Relaxed structures from a DFT study of interstitial Fe at the coherent twin boundary on (111) in Ge (Fd-3m)

They can include metastable forms, forms that only their symmetry keeps from distorting, and reference structures, such as a clean host or a free molecule. Many lattices were held, and may come from another functional. Learned potentials proposed many of the starting structures, and made any amorphous part.

A periodic cell with the fault and a point defect at one site (1 Fe and 240 Ge atoms, net moment 2 μB), relaxed in r2SCAN:
241
Lattice="12.0491 -6.9566 0 0 13.9131 0 0 0 32.8123" pbc="T T T"
Ge 6.039 -3.469 2.449
Ge 10.063 -3.487 2.441
Ge 0.007 0.001 2.445
Ge 3.998 -0.036 2.42
Ge 8.052 -0.026 2.419
Ge 6.087 3.548 2.369
Ge 10.085 3.512 2.444
Ge 0.006 6.953 2.447
Ge 4.022 6.973 2.444
Ge 8.042 6.979 2.444
Ge 2.017 10.42 2.439
Ge 2.032 3.495 2.462
Ge 4.015 2.27 3.243
Ge 8.098 2.309 3.16
Ge 8.05 -4.624 3.267
Ge 10.054 -1.175 3.257
Ge 6.026 -1.146 3.266
Ge 0.023 2.317 3.267
Ge 2.023 5.813 3.277
Ge 6.036 5.831 3.259
Ge 10.043 5.822 3.278
Ge 0.016 9.27 3.267
Ge 4.029 9.285 3.265
Ge 2 12.73 3.256
Fe 6.04 2.333 4.514
Ge 12.033 -4.632 5.722
Ge 6.014 -1.197 5.73
Ge 10.03 -1.18 5.713
Ge 12.03 2.321 5.722
Ge 1.998 5.811 5.732
Ge 6.027 5.775 5.723
Ge 10.052 5.82 5.734
Ge 4.001 9.256 5.722
Ge 8.021 9.262 5.724
Ge 2.011 12.726 5.713
Ge 3.946 2.326 5.82
Ge 8.053 2.36 5.752
Ge 8.028 -2.338 6.548
Ge 12.048 -2.317 6.548
Ge 1.964 1.124 6.548
Ge 10.028 1.137 6.535
Ge 12.045 4.637 6.548
Ge 6.012 8.1 6.543
Ge 4.011 11.566 6.548
Ge 10.034 -5.782 6.553
Ge 5.952 1.081 6.627
Ge 3.999 4.659 6.577
Ge 8.057 4.668 6.577
Ge 1.987 8.122 6.551
Ge 10.041 -5.783 9.031
Ge 4.014 -2.31 9.026
Ge 8.033 -2.31 9.027
Ge 2.004 1.165 9.028
Ge 10.037 1.169 9.02
Ge -0.001 4.648 9.028
Ge 12.047 4.648 9.028
Ge 2.007 8.129 9.029
Ge 6.023 8.126 9.024
Ge 6.031 1.183 9.073
Ge 4.016 4.663 9.051
Ge 8.036 4.666 9.051
Ge 10.039 -1.149 9.848
Ge 12.045 2.328 9.847
Ge 4.016 9.285 9.849
Ge 8.029 -4.628 9.85
Ge 2.006 -1.152 9.853
Ge 6.023 -1.153 9.852
Ge -0.001 2.33 9.853
Ge 4.007 2.338 9.854
Ge 8.045 2.343 9.861
Ge 2.001 5.813 9.858
Ge 6.024 5.817 9.868
Ge 10.046 5.815 9.861
Ge 8.031 -4.629 12.306
Ge 2.009 -1.152 12.308
Ge 6.024 -1.151 12.307
Ge 10.039 -1.15 12.305
Ge -0.001 2.33 12.308
Ge 4.01 2.33 12.31
Ge 8.038 2.333 12.315
Ge 12.046 2.328 12.304
Ge 2.004 5.809 12.312
Ge 6.025 5.808 12.318
Ge 10.046 5.809 12.314
Ge 4.016 9.284 12.305
Ge 6.023 -3.47 13.125
Ge 10.038 -3.47 13.123
Ge 0.003 0.011 13.127
Ge 4.015 0.009 13.123
Ge 8.032 0.01 13.123
Ge 12.045 0.011 13.125
Ge 2.004 3.489 13.129
Ge 6.023 3.486 13.125
Ge 10.044 3.49 13.131
Ge 4.013 6.966 13.127
Ge 8.034 6.966 13.128
Ge 2.006 10.441 13.122
Ge 6.024 -3.473 15.582
Ge 10.04 -3.472 15.581
Ge 0.002 0.008 15.584
Ge 4.017 0.006 15.581
Ge 8.033 0.006 15.581
Ge 12.047 0.007 15.582
Ge 2.007 3.486 15.585
Ge 6.024 3.484 15.582
Ge 10.043 3.486 15.586
Ge 4.015 6.963 15.584
Ge 8.034 6.964 15.584
Ge 2.008 10.44 15.58
Ge 10.041 -5.791 16.4
Ge 4.015 -2.314 16.398
Ge 8.032 -2.313 16.399
Ge 12.047 -2.313 16.4
Ge 2.009 1.166 16.401
Ge 6.024 1.164 16.399
Ge 10.039 1.165 16.4
Ge 4.015 4.643 16.4
Ge 8.032 4.643 16.399
Ge 2.006 8.122 16.4
Ge 6.024 8.121 16.4
Ge 0.001 11.601 16.401
Ge 10.042 -5.793 18.857
Ge 4.017 -2.315 18.856
Ge 8.033 -2.315 18.856
Ge 2.01 1.163 18.858
Ge 6.025 1.163 18.856
Ge 10.041 1.163 18.857
Ge -0.001 4.642 18.857
Ge 4.017 4.641 18.857
Ge 8.033 4.641 18.856
Ge 2.008 8.12 18.857
Ge 6.025 8.119 18.857
Ge 0.002 11.599 18.857
Ge 8.033 -4.635 19.673
Ge 2.009 -1.156 19.674
Ge 6.025 -1.157 19.673
Ge 10.04 -1.157 19.673
Ge 0 2.322 19.673
Ge 4.017 2.322 19.673
Ge 8.032 2.321 19.673
Ge 2.008 5.8 19.673
Ge 6.025 5.8 19.673
Ge 10.041 5.8 19.672
Ge 0 9.279 19.673
Ge 4.016 9.278 19.673
Ge 8.035 -4.637 22.127
Ge 2.011 -1.159 22.128
Ge 6.027 -1.159 22.128
Ge 10.042 -1.159 22.127
Ge 0.002 2.32 22.127
Ge 4.019 2.32 22.128
Ge 8.035 2.319 22.128
Ge 2.01 5.798 22.127
Ge 6.027 5.797 22.127
Ge 10.043 5.797 22.127
Ge 0.002 9.277 22.127
Ge 4.018 9.276 22.127
Ge 6.026 -3.479 22.948
Ge 10.042 -3.478 22.949
Ge 0.002 0 22.947
Ge 4.018 0 22.948
Ge 8.034 0 22.949
Ge 2.01 3.478 22.948
Ge 6.026 3.478 22.949
Ge 10.042 3.478 22.948
Ge 0.001 6.957 22.946
Ge 4.018 6.955 22.946
Ge 8.034 6.956 22.946
Ge 2.009 10.435 22.948
Ge 10.043 -3.481 25.427
Ge 0.003 -0.002 25.425
Ge 4.019 -0.003 25.425
Ge 8.036 -0.004 25.428
Ge 2.01 3.475 25.426
Ge 6.027 3.475 25.427
Ge 10.043 3.475 25.426
Ge 0.001 6.954 25.424
Ge 4.018 6.952 25.423
Ge 8.035 6.952 25.423
Ge 2.01 10.432 25.426
Ge 6.027 10.43 25.425
Ge 2.012 -1.161 26.246
Ge 6.028 -1.164 26.245
Ge 10.045 -1.162 26.25
Ge 0.003 2.316 26.247
Ge 4.02 2.316 26.248
Ge 8.037 2.316 26.249
Ge 2.009 5.795 26.243
Ge 6.028 5.795 26.246
Ge 10.045 5.795 26.245
Ge 0.003 9.272 26.247
Ge 4.019 9.27 26.244
Ge 8.036 9.27 26.244
Ge 2.014 -1.164 28.701
Ge 6.029 -1.169 28.698
Ge 10.046 -1.166 28.706
Ge 0.003 2.314 28.702
Ge 4.019 2.314 28.703
Ge 8.037 2.313 28.705
Ge 2.008 5.792 28.696
Ge 6.029 5.792 28.701
Ge 10.047 5.792 28.698
Ge 0.004 9.27 28.702
Ge 4.019 9.264 28.697
Ge 8.037 9.265 28.697
Ge 8.038 -2.331 29.511
Ge 2.012 1.155 29.52
Ge 6.029 1.15 29.516
Ge 10.047 1.155 29.523
Ge 0.007 4.631 29.524
Ge 4.016 4.636 29.511
Ge 8.04 4.635 29.517
Ge 2.012 8.108 29.518
Ge 6.029 8.11 29.52
Ge 10.046 8.109 29.518
Ge 0.007 11.59 29.515
Ge 4.021 11.582 29.511
Ge 8.039 -2.342 31.966
Ge 6.028 1.125 31.973
Ge 2.012 1.152 31.978
Ge 10.048 1.152 31.982
Ge 0.007 4.625 31.984
Ge 4.012 4.632 31.967
Ge 8.039 4.629 31.975
Ge 2.013 8.104 31.976
Ge 6.03 8.108 31.979
Ge 10.047 8.103 31.977
Ge 0.008 11.586 31.972
Ge 4.02 11.571 31.965
Ge 10.048 -3.492 32.795
Ge 4.013 -0.028 32.779
Ge 8.044 -0.027 32.78
Ge 2.019 3.469 32.808
Ge 6.021 3.455 32.75
Ge 10.051 3.475 32.797
Ge 0.007 6.946 32.8
Ge 4.023 6.949 32.797
Ge 8.038 6.948 32.798
Ge 2.013 10.422 32.793
Ge 6.03 10.425 32.799
Ge 0.006 13.903 32.797

A periodic cell with the fault and a point defect at one site (1 Fe and 240 Ge atoms, net moment 2 μB), relaxed in r2SCAN:
241
Lattice="12.0491 -6.9566 0 0 13.9131 0 0 0 32.8123" pbc="T T T"
Ge 10.045 -3.451 -0.003
Ge 6.022 3.506 -0.002
Ge 2.009 10.447 -0.002
Fe 2.008 0.006 1.219
Ge 8.029 -0.003 2.45
Ge 10.045 3.446 2.44
Ge 2.009 3.459 2.44
Ge 0.002 6.938 2.448
Ge 4.017 6.937 2.448
Ge 8.037 6.954 2.45
Ge 6.022 10.402 2.44
Ge 10.029 -3.458 2.456
Ge 4.133 0.037 2.463
Ge 6.038 3.499 2.456
Ge 11.934 6.994 2.467
Ge 2.009 10.39 2.46
Ge 12.027 -4.612 3.282
Ge 6.055 -1.206 3.284
Ge 10.037 -1.149 3.272
Ge 4.041 2.344 3.282
Ge 8.029 2.313 3.27
Ge 12.048 2.29 3.273
Ge 2.01 5.779 3.267
Ge 6.031 5.808 3.273
Ge 10.012 5.751 3.284
Ge 4.02 9.246 3.273
Ge 8.04 9.269 3.27
Ge 2.01 12.703 3.263
Ge 8.034 -4.635 5.727
Ge 12.04 -4.622 5.735
Ge 6.032 -1.168 5.737
Ge 10.041 -1.152 5.729
Ge 2.008 -1.134 5.716
Ge 4.024 2.334 5.734
Ge 8.03 2.321 5.727
Ge 2.008 5.796 5.725
Ge 6.024 5.804 5.729
Ge 10.032 5.788 5.737
Ge -0.001 9.274 5.727
Ge 4.016 9.274 5.727
Ge 4.012 -2.315 6.538
Ge 2.008 1.182 6.542
Ge 6.026 1.157 6.548
Ge 2.009 8.115 6.547
Ge 10.039 8.114 6.548
Ge 0.005 11.598 6.538
Ge 8.042 -2.319 6.559
Ge 12.048 -2.307 6.557
Ge 10.039 1.165 6.553
Ge 4.018 4.649 6.557
Ge 8.024 4.637 6.56
Ge 6.027 8.122 6.553
Ge 8.037 -2.321 9.034
Ge 2.008 1.162 9.022
Ge 6.025 1.158 9.026
Ge 10.04 1.161 9.03
Ge -0.001 4.642 9.034
Ge 4.017 4.642 9.033
Ge 8.028 4.635 9.035
Ge 2.008 8.114 9.026
Ge 6.025 8.118 9.03
Ge 10.039 8.114 9.027
Ge 0.003 11.594 9.02
Ge 4.012 11.595 9.021
Ge 12.047 -4.638 9.847
Ge 2.007 -1.158 9.845
Ge 6.023 -1.163 9.845
Ge 4.016 2.319 9.847
Ge 10.04 5.794 9.846
Ge 0 9.276 9.847
Ge 4.014 9.276 9.847
Ge 10.04 -1.157 9.855
Ge 8.03 2.316 9.853
Ge 2.007 5.798 9.854
Ge 6.023 5.799 9.855
Ge 8.033 9.273 9.853
Ge 12.048 -4.639 12.302
Ge 2.007 -1.16 12.302
Ge 6.022 -1.162 12.302
Ge 10.04 -1.159 12.308
Ge 4.015 2.317 12.302
Ge 8.031 2.316 12.307
Ge 2.007 5.796 12.308
Ge 6.023 5.797 12.309
Ge 10.041 5.794 12.302
Ge -0.001 9.275 12.303
Ge 4.015 9.275 12.303
Ge 8.032 9.273 12.307
Ge 10.04 -3.48 13.122
Ge 4.015 -0.002 13.12
Ge 8.029 -0.003 13.123
Ge 12.047 -0.001 13.123
Ge 2.006 3.475 13.121
Ge 6.022 3.476 13.121
Ge 10.039 3.476 13.121
Ge 4.014 6.956 13.124
Ge 8.033 6.953 13.123
Ge 12.047 6.954 13.12
Ge 2.006 10.434 13.12
Ge 6.023 10.432 13.121
Ge 10.039 -3.482 15.579
Ge 4.014 -0.004 15.578
Ge 8.029 -0.004 15.58
Ge 12.047 -0.003 15.58
Ge 2.006 3.474 15.579
Ge 6.022 3.475 15.579
Ge 10.039 3.474 15.579
Ge 4.014 6.954 15.581
Ge 8.032 6.952 15.58
Ge 12.047 6.953 15.578
Ge 2.006 10.432 15.578
Ge 6.022 10.431 15.579
Ge 8.03 -2.323 16.397
Ge 12.047 -2.323 16.396
Ge 2.006 1.155 16.396
Ge 6.021 1.156 16.397
Ge 10.037 1.155 16.397
Ge 4.013 4.633 16.396
Ge 8.03 4.633 16.397
Ge 12.047 4.634 16.396
Ge 2.005 8.113 16.397
Ge 6.023 8.112 16.397
Ge 10.039 8.112 16.397
Ge 4.013 11.59 16.396
Ge 8.03 -2.324 18.855
Ge 12.047 -2.324 18.854
Ge 2.006 1.154 18.854
Ge 6.022 1.155 18.854
Ge 10.038 1.154 18.855
Ge 4.014 4.632 18.854
Ge 8.031 4.632 18.854
Ge 12.047 4.633 18.854
Ge 2.006 8.111 18.854
Ge 6.023 8.111 18.855
Ge 10.039 8.111 18.854
Ge 4.014 11.589 18.854
Ge 12.046 -4.644 19.672
Ge 6.021 -1.164 19.671
Ge 10.037 -1.166 19.671
Ge 4.013 2.313 19.672
Ge 8.029 2.313 19.672
Ge 12.046 2.313 19.671
Ge 2.005 5.791 19.67
Ge 6.022 5.791 19.671
Ge 10.038 5.792 19.671
Ge 4.013 9.269 19.671
Ge 8.03 9.27 19.672
Ge 2.005 12.748 19.672
Ge 6.022 -1.164 22.126
Ge 10.039 -1.167 22.126
Ge -0.001 2.313 22.127
Ge 4.013 2.313 22.127
Ge 8.031 2.313 22.127
Ge 12.048 2.313 22.125
Ge 2.007 5.791 22.124
Ge 6.023 5.79 22.126
Ge 10.04 5.793 22.126
Ge 4.014 9.269 22.125
Ge 8.031 9.27 22.127
Ge 2.006 12.748 22.127
Ge 10.039 -3.486 22.949
Ge 8.03 -0.007 22.946
Ge 12.046 -0.008 22.945
Ge 2.005 3.473 22.948
Ge 6.021 3.47 22.949
Ge 10.039 3.473 22.945
Ge 4.014 6.949 22.944
Ge 8.03 6.95 22.946
Ge 12.047 6.951 22.95
Ge 2.005 10.429 22.948
Ge 6.021 10.43 22.945
Ge 4.013 -0.006 22.95
Ge 10.04 -3.487 25.428
Ge 4.014 -0.006 25.43
Ge 8.031 -0.007 25.424
Ge 12.047 -0.009 25.422
Ge 2.006 3.473 25.427
Ge 6.022 3.469 25.428
Ge 10.042 3.474 25.421
Ge 4.015 6.947 25.422
Ge 8.03 6.95 25.424
Ge 2.006 10.426 25.426
Ge 6.02 10.431 25.421
Ge -0.001 13.907 25.429
Ge 6.024 -1.164 26.248
Ge 10.039 -1.167 26.244
Ge 8.036 2.314 26.241
Ge 12.047 2.309 26.242
Ge 2.007 5.792 26.247
Ge 6.024 5.789 26.244
Ge 10.039 5.792 26.248
Ge 4.016 9.265 26.242
Ge 8.027 9.271 26.241
Ge 0.002 2.313 26.254
Ge 4.011 2.313 26.254
Ge 2.007 12.745 26.251
Ge 6.025 -1.164 28.704
Ge 10.038 -1.171 28.699
Ge 0.003 2.31 28.713
Ge 4.011 2.31 28.713
Ge 8.04 2.313 28.694
Ge 12.046 2.302 28.695
Ge 2.007 5.792 28.704
Ge 6.025 5.786 28.699
Ge 10.038 5.793 28.704
Ge 4.017 9.259 28.695
Ge 8.024 9.269 28.694
Ge 2.007 12.725 28.708
Ge 8.031 -2.327 29.52
Ge 2.008 1.128 29.529
Ge 10.04 1.146 29.519
Ge 6.031 1.161 29.511
Ge 0 4.633 29.521
Ge 4.016 4.633 29.521
Ge 8.033 4.63 29.52
Ge 12.041 4.617 29.514
Ge 2.008 8.111 29.522
Ge 6.024 8.103 29.519
Ge 10.033 8.118 29.511
Ge 4.024 11.574 29.514
Ge 10.012 -5.757 31.966
Ge 8.027 -2.318 31.98
Ge 12.046 -2.294 31.977
Ge 10.035 1.144 31.977
Ge 2.008 1.207 31.982
Ge 6.054 1.2 31.967
Ge 8.038 4.639 31.98
Ge 12.026 4.607 31.969
Ge 4.02 4.662 31.977
Ge 2.008 8.128 31.982
Ge 6.03 8.101 31.978
Ge 4.039 11.564 31.969
Ge 4.133 -0.042 32.787
Ge 8.03 -0.002 32.802
Ge 2.009 3.519 32.789
Ge 10.029 3.453 32.794
Ge 11.934 6.914 32.791
Ge 0 6.971 32.802
Ge 4.016 6.97 32.802
Ge 8.037 6.955 32.801
Ge 6.038 10.41 32.795

A periodic cell with the fault and a point defect at one site (1 Fe and 240 Ge atoms, net moment 2 μB), relaxed in r2SCAN:
241
Lattice="12.0491 -6.9566 0 0 13.9131 0 0 0 32.8123" pbc="T T T"
Ge 6.035 -3.481 -0.003
Ge 2.011 3.489 -0.002
Ge 10.036 3.476 -0.002
Fe 2.009 -1.159 0.804
Ge 12.029 -6.944 2.465
Ge 6.033 -3.482 2.451
Ge 10.043 -3.475 2.452
Ge 4.037 0.011 2.465
Ge 8.034 -0.003 2.452
Ge 12.046 0 2.451
Ge 2.009 3.487 2.452
Ge 6.023 3.481 2.451
Ge 10.034 3.474 2.452
Ge 4.02 6.957 2.451
Ge 8.032 6.954 2.452
Ge 2.009 10.411 2.465
Ge 8.04 -4.641 3.269
Ge 2.009 -1.159 3.291
Ge 6.032 -1.169 3.268
Ge 10.042 -1.159 3.272
Ge 0.006 2.33 3.269
Ge 4.013 2.329 3.268
Ge 8.028 2.316 3.27
Ge 12.039 2.318 3.268
Ge 2.01 5.805 3.269
Ge 6.025 5.797 3.272
Ge 10.035 5.788 3.269
Ge 4.029 9.275 3.268
Ge 8.033 -4.639 5.725
Ge 12.047 -4.633 5.724
Ge 2.007 -1.16 5.746
Ge 6.028 -1.161 5.723
Ge 10.04 -1.16 5.727
Ge 4.017 2.323 5.723
Ge 8.031 2.318 5.726
Ge 12.045 2.315 5.723
Ge 2.007 5.798 5.725
Ge 6.023 5.797 5.726
Ge 10.036 5.796 5.723
Ge 4.019 9.272 5.723
Ge 10.042 -5.797 6.544
Ge 4.024 -2.323 6.545
Ge 8.035 -2.32 6.548
Ge 2.008 1.169 6.546
Ge 6.023 1.159 6.545
Ge 10.039 1.158 6.548
Ge 0 4.641 6.548
Ge 4.016 4.64 6.548
Ge 8.031 4.637 6.548
Ge 12.041 4.633 6.546
Ge 2.009 8.117 6.544
Ge 6.027 8.115 6.548
Ge 10.041 -5.797 9.023
Ge 4.017 -2.32 9.025
Ge 8.033 -2.32 9.026
Ge 2.008 1.161 9.025
Ge 6.024 1.159 9.024
Ge 10.04 1.159 9.026
Ge 0 4.639 9.026
Ge 4.016 4.638 9.026
Ge 8.032 4.637 9.026
Ge 12.047 4.636 9.025
Ge 2.008 8.117 9.023
Ge 6.025 8.115 9.026
Ge 8.032 -4.639 9.847
Ge 12.047 -4.638 9.846
Ge 2.007 -1.16 9.843
Ge 6.024 -1.16 9.846
Ge 10.039 -1.16 9.847
Ge 4.016 2.319 9.847
Ge 8.03 2.318 9.847
Ge 12.048 2.317 9.847
Ge 2.007 5.798 9.847
Ge 6.023 5.796 9.847
Ge 10.039 5.797 9.846
Ge 4.015 9.274 9.846
Ge 8.033 -4.638 12.302
Ge 2.008 -1.159 12.299
Ge 6.024 -1.159 12.302
Ge 10.04 -1.159 12.302
Ge 0 2.319 12.302
Ge 4.016 2.319 12.302
Ge 8.032 2.319 12.302
Ge 2.008 5.798 12.302
Ge 6.024 5.798 12.302
Ge 10.041 5.797 12.302
Ge 0 9.275 12.302
Ge 4.016 9.275 12.301
Ge 6.024 -3.479 13.117
Ge 10.04 -3.478 13.119
Ge 0 0 13.118
Ge 4.015 0 13.118
Ge 8.032 0 13.12
Ge 2.007 3.478 13.118
Ge 6.024 3.478 13.119
Ge 10.04 3.478 13.118
Ge -0.001 6.956 13.119
Ge 4.016 6.956 13.119
Ge 8.032 6.956 13.119
Ge 2.007 10.435 13.118
Ge 6.024 -3.478 15.576
Ge 10.041 -3.478 15.577
Ge 0 0 15.576
Ge 4.016 0 15.576
Ge 8.033 0 15.577
Ge 2.008 3.479 15.576
Ge 6.024 3.479 15.577
Ge 10.041 3.479 15.576
Ge -0.001 6.957 15.577
Ge 4.016 6.957 15.577
Ge 8.033 6.957 15.577
Ge 2.008 10.435 15.576
Ge 10.04 -5.798 16.394
Ge 4.016 -2.319 16.394
Ge 8.032 -2.319 16.394
Ge 2.007 1.159 16.394
Ge 6.024 1.159 16.394
Ge 10.04 1.16 16.395
Ge -0.001 4.637 16.394
Ge 4.015 4.638 16.395
Ge 8.032 4.637 16.394
Ge 2.007 8.116 16.394
Ge 6.024 8.116 16.394
Ge -0.001 11.594 16.395
Ge 10.041 -5.797 18.851
Ge 4.017 -2.318 18.853
Ge 8.033 -2.319 18.852
Ge 2.009 1.16 18.853
Ge 6.024 1.16 18.852
Ge 10.041 1.16 18.852
Ge 0 4.638 18.852
Ge 4.016 4.638 18.852
Ge 8.033 4.638 18.852
Ge 2.008 8.117 18.852
Ge 6.024 8.116 18.852
Ge 0 11.594 18.853
Ge 8.032 -4.638 19.669
Ge 2.008 -1.159 19.67
Ge 6.024 -1.159 19.669
Ge 10.04 -1.16 19.669
Ge -0.001 2.319 19.669
Ge 4.016 2.319 19.67
Ge 8.032 2.319 19.669
Ge 2.007 5.797 19.669
Ge 6.024 5.797 19.669
Ge 10.04 5.797 19.669
Ge -0.001 9.275 19.67
Ge 4.016 9.275 19.669
Ge 8.034 -4.638 22.124
Ge 2.01 -1.158 22.125
Ge 6.026 -1.158 22.125
Ge 10.042 -1.159 22.124
Ge 0.001 2.32 22.124
Ge 4.018 2.32 22.125
Ge 8.034 2.319 22.124
Ge 2.009 5.798 22.124
Ge 6.025 5.798 22.124
Ge 10.042 5.798 22.125
Ge 0.001 9.276 22.125
Ge 4.017 9.276 22.124
Ge 6.025 -3.478 22.944
Ge 10.04 -3.478 22.946
Ge 0 0 22.946
Ge 4.017 0.001 22.946
Ge 8.034 0 22.946
Ge 2.009 3.479 22.944
Ge 6.026 3.479 22.946
Ge 10.041 3.478 22.945
Ge -0.001 6.956 22.946
Ge 4.016 6.956 22.946
Ge 8.032 6.957 22.946
Ge 2.008 10.435 22.946
Ge 6.024 -3.478 25.422
Ge 10.04 -3.478 25.424
Ge -0.001 0.001 25.424
Ge 4.019 0.002 25.425
Ge 8.034 0 25.425
Ge 2.008 3.479 25.422
Ge 6.026 3.48 25.425
Ge 10.041 3.478 25.423
Ge 0 6.956 25.424
Ge 4.017 6.956 25.425
Ge 8.033 6.957 25.425
Ge 2.008 10.434 25.425
Ge 8.033 -4.637 26.246
Ge 2.01 -1.158 26.242
Ge 6.027 -1.16 26.245
Ge 10.043 -1.159 26.248
Ge 0.001 2.321 26.244
Ge 4.018 2.322 26.245
Ge 8.034 2.319 26.247
Ge 2.01 5.797 26.246
Ge 6.026 5.798 26.248
Ge 10.041 5.797 26.245
Ge 0 9.275 26.245
Ge 4.018 9.275 26.245
Ge 8.033 -4.638 28.702
Ge 2.008 -1.159 28.696
Ge 6.025 -1.161 28.7
Ge 10.041 -1.159 28.705
Ge 0.002 2.321 28.7
Ge 4.015 2.321 28.7
Ge 8.033 2.319 28.703
Ge 12.047 2.32 28.7
Ge 2.008 5.798 28.702
Ge 6.025 5.797 28.705
Ge 10.041 5.795 28.7
Ge 4.019 9.277 28.7
Ge 10.045 -5.798 29.515
Ge 4.014 -2.316 29.512
Ge 8.034 -2.319 29.523
Ge 2.009 1.157 29.512
Ge 6.023 1.158 29.515
Ge 10.041 1.16 29.524
Ge 0.002 4.638 29.523
Ge 4.017 4.639 29.523
Ge 8.034 4.638 29.524
Ge 2.009 8.12 29.515
Ge 6.026 8.117 29.523
Ge 0.004 11.597 29.513
Ge 4.039 -2.332 31.964
Ge 8.037 -2.321 31.983
Ge 2.008 1.187 31.964
Ge 6.041 1.169 31.975
Ge 10.037 1.161 31.983
Ge 0.003 4.64 31.983
Ge 4.016 4.642 31.983
Ge 8.032 4.634 31.983
Ge 12.03 4.627 31.966
Ge 2.007 8.096 31.974
Ge 6.029 8.117 31.982
Ge 10.022 8.125 31.975
Ge 12.03 -6.943 32.792
Ge 10.048 -3.473 32.806
Ge 4.036 0.011 32.792
Ge 8.036 -0.006 32.806
Ge 12.042 0.001 32.805
Ge 6.021 3.485 32.806
Ge 8.03 6.949 32.806
Ge 4.024 6.96 32.805
Ge 2.01 10.412 32.792
